VW4 (R-3m)

This crystal was built from VMo4 (R-3m; itself a constructed crystal) by replacing Mo by W.

Method
The geometry is from r2SCAN (our DFT code, 500 eV cutoff) under symmetry constraints. Values from PBEsol (our DFT code) follow a separate relaxation.

Computing times, on virtual CPUs of a shared Intel Xeon server
Method | k-points | One run
r2SCAN (our DFT code) | 10×10×10 | 86 s on 1 CPU
PBEsol (our DFT code) | 10×10×10 | 43 s on 1 CPU
r2SCAN-L (VASP) | 10×10×10 | not given
r2SCAN+SOC (our DFT code) | 10×10×10 | 2.9 min on 1 CPU
HSE06 (our DFT code) | 8×8×8 | 95 s on 4 CPUs
HSEsol+SOC (our DFT code) | 8×8×8 | 2.9 min on 16 CPUs
PBEsol+DMFT (w2dynamics) | 12×12×12 | not given
One run is the wall time to compute the 5-atom cell from scratch, at fixed geometry with those k-points, plus any analysis of its bands, orbitals and charges, which differs between methods. DMFT's k-points and times are for primitive cells, which can have fewer atoms, and one run covers its bands and all the iterations of its loop.

The plasma energy is the unscreened one, from the bands' slopes on the Fermi surface, which was sampled on a fine grid of its own, and not on the k-mesh. It is not the plasmon's energy, which is shifted by transitions between bands. Among metals that have been measured, Drude fits to optical data mostly come within 10% of such values for simple and noble metals. They are up to about 40% lower for transition metals and their compounds, and lower still for strongly correlated ones. The mean over directions is a root mean square. Spin-orbit coupling can matter with W: in tests on metals with 5d elements, it lowered the plasma energy by 5% typically and 17% at most. The resistivity is only the part that phonons cause in a perfect, ordered crystal, by the Boltzmann equation with harmonic phonons and no thermal expansion. In tests, half of 74 compounds measured 1.1 to 2 times r2SCAN's value, or 1.2 to 2.1 times PBEsol's, in part from their defects. A quarter measured more, carbides often several times as much, and a few about a third less than was computed. Spin-orbit coupling is left out, and can matter with W: in tests with Ta, W, Re, Ir and Pt, leaving it out put the resistivity 4 to 36% low. The mean over directions is the inverse of the mean conductivity, and is near a polycrystal's value.

Structure
data_VW4
_symmetry_space_group_name_H-M 'R-3m'
_symmetry_Int_Tables_number 166
_cell_length_a 4.432
_cell_length_b 4.432
_cell_length_c 13.554
_cell_angle_alpha 90
_cell_angle_beta 90
_cell_angle_gamma 120
loop_
_atom_site_label
_atom_site_fract_x
_atom_site_fract_y
_atom_site_fract_z
V1 0 0 0
W1 0 0 0.2003
W2 0 0 0.3991

Properties
Property | r2SCAN | PBEsol
Formation energy (eV/atom) | −0.082 | −0.079
Volume per atom (Å³) | 15.37 | 15.13
Resistivity from phonons at 300 K (mean over directions), in μΩ cm | 4.5 | 4.2
Drude plasma energy (mean over directions), in eV | 6.73 | 6.96

It has no band gap in r2SCAN, and the states at the Fermi level are mainly W d and V d. It has none in HSE06 or HSEsol+SOC either. Dynamical mean-field theory (PBEsol+DMFT in w2dynamics; U = 4.9 eV and J = 0.64 eV on V d) describes the paramagnet at 600 K. Such results depend on U and J. The paramagnet is a Fermi liquid. It has a mass enhancement of 1.1 and no large unscreened d moment.

Stability
At 0 K, r2SCAN finds no imaginary vibration in a supercell of 320 atoms.